Relaxed structures: P63/mmc BN(0001) on P63mc CdS(11-20)

17 cells of BN(0001) on 2 of CdS(11-20), with [5-4-10] along [0001]; the film is strained by +4.5% and +0.9% in the plane and +0.5% along its normal. The learned potential PET-MAD placed the film on the substrate, for up to three pairs of terminations. DFT then relaxed up to 6 Å on each side of the interface, with the rest of the substrate held and the rest of the film rigid, and the same atoms of each slab alone.

The interface (102 B, 36 Cd, 102 N and 36 S atoms), relaxed in r2SCAN+rVV10:
276
Lattice="6.7608 0 0 0 14.3734 0 0 0 50.4" pbc="T T F"
S 0.743 2.268 6.777
S 4.123 4.918 6.781
S 0.743 9.455 6.777
S 4.123 12.104 6.781
Cd 3.047 2.802 7.396
Cd 6.428 4.382 7.395
Cd 3.047 9.989 7.396
Cd 6.428 11.569 7.395
Cd 6.753 1.165 8.899
Cd 3.371 6.02 8.902
Cd 6.753 8.352 8.899
Cd 3.371 13.207 8.902
S 4.187 1.238 8.999
S 0.806 5.948 8.998
S 4.187 8.425 8.999
S 0.806 13.135 8.998
S 0.809 2.373 11.02
S 4.19 4.813 11.022
S 0.809 9.56 11.02
S 4.19 11.999 11.022
Cd 3.357 2.417 11.092
Cd 6.738 4.767 11.092
Cd 3.357 9.604 11.092
Cd 6.738 11.954 11.092
Cd 0.003 1.198 13.118
S 4.223 1.198 13.118
S 0.842 5.989 13.118
Cd 3.383 5.989 13.118
Cd 0.003 8.384 13.118
S 4.223 8.384 13.118
S 0.842 13.176 13.118
Cd 3.383 13.176 13.118
S 0.842 2.396 15.192
Cd 3.383 2.396 15.192
Cd 0.003 4.791 15.192
S 4.223 4.791 15.192
S 0.842 9.582 15.192
Cd 3.383 9.582 15.192
Cd 0.003 11.978 15.192
S 4.223 11.978 15.192
Cd 0.003 1.198 17.267
S 4.223 1.198 17.267
S 0.842 5.989 17.267
Cd 3.383 5.989 17.267
Cd 0.003 8.384 17.267
S 4.223 8.384 17.267
S 0.842 13.176 17.267
Cd 3.383 13.176 17.267
Cd 3.371 2.405 19.316
Cd 6.752 4.773 19.313
Cd 3.37 9.595 19.317
Cd 6.75 11.964 19.316
S 0.823 2.37 19.361
S 4.203 4.807 19.357
S 0.821 9.56 19.359
S 4.201 11.997 19.361
S 4.198 1.226 21.415
S 0.821 5.944 21.416
S 4.196 8.421 21.419
S 0.812 13.125 21.427
Cd 6.759 1.16 21.468
Cd 3.383 6.013 21.466
Cd 6.757 8.35 21.464
Cd 3.373 13.195 21.473
Cd 3.09 2.773 23.063
Cd 6.473 4.396 23.065
Cd 3.079 9.952 23.083
Cd 6.462 11.584 23.086
S 0.761 2.244 23.597
S 4.141 4.924 23.594
S 0.744 9.425 23.604
S 4.127 12.107 23.605
N 4.275 1.394 26.847
N 1.492 4.779 26.843
B 0.563 5.917 26.848
B 4.934 6.762 26.848
B 2.549 7.601 26.844
N 5.472 8.162 26.846
N 3.085 9.004 26.831
B 4.543 9.293 26.849
B 4.141 11.833 26.848
N 0.298 12.387 26.83
B 1.755 12.676 26.844
N 2.288 14.076 26.845
N 6.662 0.547 26.857
B 1.358 0.837 26.855
B 5.736 1.684 26.855
N 1.891 2.241 26.882
B 3.347 2.534 26.881
N 6.264 3.089 26.868
B 0.96 3.374 26.864
N 3.879 3.937 26.891
B 5.335 4.222 26.871
B 2.95 5.071 26.858
N 5.866 5.627 26.852
N 3.48 6.474 26.858
N 1.095 7.318 26.851
B 0.166 8.448 26.855
N 0.698 9.848 26.892
B 2.153 10.142 26.862
N 5.07 10.696 26.851
B 6.528 10.98 26.862
N 2.685 11.546 26.859
N 4.676 13.233 26.872
B 6.127 13.521 26.855
B 3.744 14.36 26.852
N 3.727 0.031 30.138
B 6.644 0.589 30.136
N 1.339 0.874 30.138
B 4.258 1.434 30.137
N 5.714 1.722 30.137
B 1.872 2.277 30.137
N 3.328 2.568 30.137
B 6.247 3.124 30.138
N 0.943 3.413 30.137
B 3.861 3.971 30.136
N 5.317 4.258 30.137
B 1.477 4.815 30.138
N 2.933 5.105 30.137
B 5.85 5.66 30.139
N 0.546 5.948 30.138
B 3.463 6.508 30.139
N 4.92 6.795 30.139
B 1.077 7.352 30.14
N 2.533 7.642 30.139
B 5.452 8.198 30.141
N 0.148 8.485 30.142
B 3.065 9.045 30.138
N 4.521 9.331 30.14
B 0.679 9.887 30.142
N 2.134 10.177 30.141
B 5.055 10.732 30.141
N 6.51 11.02 30.142
B 2.67 11.578 30.14
N 4.125 11.865 30.141
B 0.282 12.423 30.142
N 1.74 12.712 30.139
B 4.656 13.269 30.139
N 6.113 13.559 30.139
B 2.271 14.116 30.139
N 6.658 0.535 33.397
B 1.354 0.823 33.397
N 4.272 1.38 33.397
B 5.728 1.669 33.397
N 1.886 2.226 33.397
B 3.342 2.514 33.397
N 6.26 3.071 33.397
B 0.956 3.36 33.397
N 3.874 3.917 33.397
B 5.331 4.205 33.397
N 1.488 4.762 33.397
B 2.944 5.051 33.397
N 5.863 5.608 33.397
B 0.558 5.896 33.397
N 3.477 6.453 33.397
B 4.933 6.742 33.397
N 1.09 7.299 33.397
B 2.547 7.587 33.397
N 5.465 8.144 33.397
B 0.161 8.433 33.397
N 3.079 8.99 33.397
B 4.535 9.278 33.397
N 0.693 9.835 33.397
B 2.149 10.124 33.397
N 5.067 10.681 33.397
B 6.524 10.969 33.397
N 2.681 11.526 33.397
B 4.138 11.815 33.397
N 0.295 12.372 33.397
B 1.751 12.66 33.397
N 4.67 13.217 33.397
B 6.126 13.505 33.397
N 2.284 14.063 33.397
B 3.74 14.351 33.397
B 6.655 0.54 36.648
N 1.351 0.829 36.648
B 4.269 1.386 36.648
N 5.725 1.674 36.648
B 1.883 2.231 36.648
N 3.339 2.519 36.648
B 6.258 3.077 36.648
N 0.953 3.365 36.648
B 3.872 3.922 36.648
N 5.327 4.21 36.648
B 1.485 4.768 36.648
N 2.941 5.056 36.648
B 5.86 5.613 36.648
N 0.555 5.902 36.648
B 3.474 6.459 36.648
N 4.93 6.747 36.648
B 1.088 7.304 36.648
N 2.544 7.593 36.648
B 5.462 8.15 36.648
N 0.157 8.438 36.648
B 3.076 8.995 36.648
N 4.532 9.284 36.648
B 0.69 9.841 36.648
N 2.146 10.129 36.648
B 5.065 10.686 36.648
N 6.521 10.975 36.648
B 2.678 11.531 36.648
N 4.134 11.82 36.648
B 0.292 12.377 36.648
N 1.748 12.665 36.648
B 4.667 13.223 36.648
N 6.123 13.511 36.648
B 2.281 14.068 36.648
N 3.737 14.356 36.648
N 6.666 0.515 40.05
B 1.362 0.803 40.05
N 4.28 1.36 40.05
B 5.736 1.649 40.05
N 1.894 2.206 40.05
B 3.35 2.494 40.05
N 6.268 3.051 40.05
B 0.964 3.34 40.05
N 3.882 3.897 40.05
B 5.339 4.185 40.05
N 1.496 4.742 40.05
B 2.953 5.031 40.05
N 5.871 5.588 40.05
B 0.566 5.876 40.05
N 3.484 6.433 40.05
B 4.941 6.722 40.05
N 1.098 7.279 40.05
B 2.555 7.567 40.05
N 5.473 8.124 40.05
B 0.169 8.413 40.05
N 3.087 8.97 40.05
B 4.543 9.258 40.05
N 0.701 9.815 40.05
B 2.157 10.104 40.05
N 5.075 10.661 40.05
B 6.532 10.949 40.05
N 2.689 11.506 40.05
B 4.146 11.795 40.05
N 0.303 12.352 40.05
B 1.76 12.64 40.05
N 4.678 13.197 40.05
B 6.134 13.486 40.05
N 2.291 14.043 40.05
B 3.748 14.331 40.05
B 6.668 0.544 43.431
N 1.363 0.832 43.434
B 4.282 1.389 43.431
N 5.738 1.677 43.434
B 1.896 2.235 43.431
N 3.352 2.523 43.434
B 6.271 3.08 43.431
N 0.966 3.368 43.434
B 3.884 3.926 43.431
N 5.34 4.214 43.434
B 1.498 4.771 43.431
N 2.954 5.059 43.434
B 5.873 5.617 43.431
N 0.568 5.905 43.434
B 3.487 6.463 43.431
N 4.943 6.75 43.434
B 1.101 7.308 43.431
N 2.556 7.596 43.434
B 5.475 8.153 43.431
N 0.17 8.441 43.434
B 3.089 8.999 43.431
N 4.545 9.287 43.434
B 0.703 9.844 43.431
N 2.159 10.132 43.434
B 5.077 10.69 43.431
N 6.533 10.978 43.434
B 2.691 11.535 43.431
N 4.147 11.823 43.434
B 0.305 12.381 43.431
N 1.761 12.669 43.434
B 4.68 13.226 43.431
N 6.136 13.514 43.434
B 2.294 14.072 43.431
N 3.75 14.36 43.434

The strained slab of P63/mmc BN(0001) alone (102 B and 102 N atoms), relaxed in r2SCAN+rVV10:
204
Lattice="6.7608 0 0 0 14.3734 0 0 0 30.24" pbc="T T F"
N 6.654 0.538 6.709
B 1.351 0.826 6.709
N 4.268 1.384 6.709
B 5.725 1.671 6.709
N 1.882 2.23 6.709
B 3.339 2.517 6.709
N 6.256 3.075 6.709
B 0.953 3.362 6.709
N 3.87 3.92 6.709
B 5.327 4.208 6.709
N 1.484 4.766 6.709
B 2.941 5.053 6.709
N 5.859 5.611 6.709
B 0.555 5.899 6.709
N 3.472 6.457 6.709
B 4.93 6.744 6.709
N 1.086 7.302 6.709
B 2.543 7.59 6.709
N 5.461 8.148 6.709
B 0.157 8.435 6.709
N 3.075 8.993 6.709
B 4.532 9.281 6.709
N 0.688 9.839 6.709
B 2.146 10.126 6.709
N 5.063 10.684 6.709
B 6.52 10.972 6.709
N 2.677 11.529 6.709
B 4.134 11.817 6.709
N 0.291 12.376 6.709
B 1.748 12.662 6.709
N 4.665 13.221 6.709
B 6.122 13.508 6.709
N 2.279 14.066 6.709
B 3.736 14.354 6.709
N 3.713 0.021 10.092
B 6.631 0.578 10.092
N 1.326 0.867 10.092
B 4.245 1.424 10.092
N 5.701 1.712 10.092
B 1.859 2.269 10.092
N 3.315 2.558 10.092
B 6.234 3.115 10.092
N 0.929 3.403 10.092
B 3.848 3.96 10.092
N 5.304 4.249 10.092
B 1.462 4.806 10.092
N 2.918 5.094 10.092
B 5.836 5.652 10.092
N 0.531 5.94 10.092
B 3.45 6.497 10.092
N 4.906 6.785 10.092
B 1.064 7.342 10.092
N 2.52 7.631 10.092
B 5.438 8.188 10.092
N 0.134 8.476 10.092
B 3.052 9.033 10.092
N 4.508 9.322 10.092
B 0.666 9.879 10.092
N 2.122 10.167 10.092
B 5.041 10.724 10.092
N 6.497 11.013 10.092
B 2.655 11.57 10.092
N 4.111 11.858 10.092
B 0.268 12.415 10.092
N 1.724 12.704 10.092
B 4.643 13.261 10.092
N 6.099 13.549 10.092
B 2.257 14.106 10.092
B 3.717 0.004 13.494
N 6.635 0.561 13.493
B 1.331 0.849 13.494
N 4.249 1.407 13.493
B 5.706 1.695 13.494
N 1.863 2.252 13.493
B 3.319 2.54 13.494
N 6.238 3.098 13.493
B 0.933 3.386 13.494
N 3.852 3.943 13.493
B 5.308 4.231 13.494
N 1.465 4.789 13.493
B 2.922 5.077 13.494
N 5.84 5.634 13.493
B 0.535 5.922 13.494
N 3.454 6.48 13.493
B 4.91 6.768 13.494
N 1.068 7.325 13.493
B 2.524 7.613 13.494
N 5.442 8.171 13.493
B 0.138 8.459 13.494
N 3.056 9.016 13.493
B 4.513 9.304 13.494
N 0.67 9.862 13.493
B 2.126 10.15 13.494
N 5.045 10.707 13.493
B 6.501 10.995 13.494
N 2.659 11.553 13.493
B 4.115 11.841 13.494
N 0.272 12.398 13.493
B 1.729 12.686 13.494
N 4.647 13.243 13.493
B 6.103 13.532 13.494
N 2.261 14.089 13.493
N 3.714 0.009 16.745
B 6.633 0.566 16.745
N 1.328 0.855 16.745
B 4.247 1.412 16.745
N 5.702 1.7 16.745
B 1.86 2.257 16.745
N 3.316 2.546 16.745
B 6.235 3.103 16.745
N 0.93 3.391 16.745
B 3.849 3.948 16.745
N 5.305 4.237 16.745
B 1.463 4.794 16.745
N 2.919 5.082 16.745
B 5.837 5.639 16.745
N 0.532 5.928 16.745
B 3.451 6.485 16.745
N 4.907 6.773 16.745
B 1.065 7.33 16.745
N 2.521 7.619 16.745
B 5.439 8.176 16.745
N 0.135 8.464 16.745
B 3.053 9.021 16.745
N 4.509 9.31 16.745
B 0.667 9.867 16.745
N 2.123 10.155 16.745
B 5.042 10.712 16.745
N 6.498 11.001 16.745
B 2.656 11.558 16.745
N 4.112 11.846 16.745
B 0.27 12.403 16.745
N 1.726 12.692 16.745
B 4.644 13.249 16.745
N 6.1 13.537 16.745
B 2.258 14.094 16.745
N 6.643 0.541 20.147
B 1.339 0.83 20.146
N 4.257 1.387 20.147
B 5.714 1.675 20.146
N 1.871 2.232 20.147
B 3.328 2.521 20.146
N 6.246 3.078 20.147
B 0.941 3.366 20.146
N 3.859 3.923 20.147
B 5.316 4.212 20.146
N 1.473 4.769 20.147
B 2.93 5.057 20.146
N 5.848 5.614 20.147
B 0.544 5.903 20.146
N 3.462 6.46 20.147
B 4.918 6.748 20.146
N 1.076 7.305 20.147
B 2.532 7.594 20.146
N 5.45 8.151 20.147
B 0.146 8.439 20.146
N 3.064 8.996 20.147
B 4.521 9.285 20.146
N 0.678 9.841 20.147
B 2.135 10.13 20.146
N 5.053 10.687 20.147
B 6.509 10.976 20.146
N 2.666 11.533 20.147
B 4.123 11.821 20.146
N 0.28 12.378 20.147
B 1.737 12.667 20.146
N 4.655 13.223 20.147
B 6.111 13.512 20.146
N 2.269 14.069 20.147
B 3.725 14.358 20.146
N 3.727 0.013 23.531
B 6.646 0.57 23.528
N 1.341 0.858 23.531
B 4.259 1.416 23.528
N 5.715 1.704 23.531
B 1.873 2.261 23.528
N 3.329 2.549 23.531
B 6.248 3.107 23.528
N 0.943 3.395 23.531
B 3.862 3.952 23.528
N 5.317 4.24 23.531
B 1.476 4.798 23.528
N 2.931 5.086 23.531
B 5.85 5.643 23.528
N 0.545 5.931 23.531
B 3.464 6.489 23.528
N 4.92 6.777 23.531
B 1.078 7.334 23.528
N 2.534 7.622 23.531
B 5.452 8.18 23.528
N 0.148 8.468 23.531
B 3.066 9.025 23.528
N 4.522 9.313 23.531
B 0.68 9.871 23.528
N 2.136 10.159 23.531
B 5.055 10.716 23.528
N 6.511 11.004 23.531
B 2.669 11.562 23.528
N 4.125 11.85 23.531
B 0.282 12.407 23.528
N 1.738 12.695 23.531
B 4.657 13.253 23.528
N 6.113 13.541 23.531
B 2.271 14.098 23.528
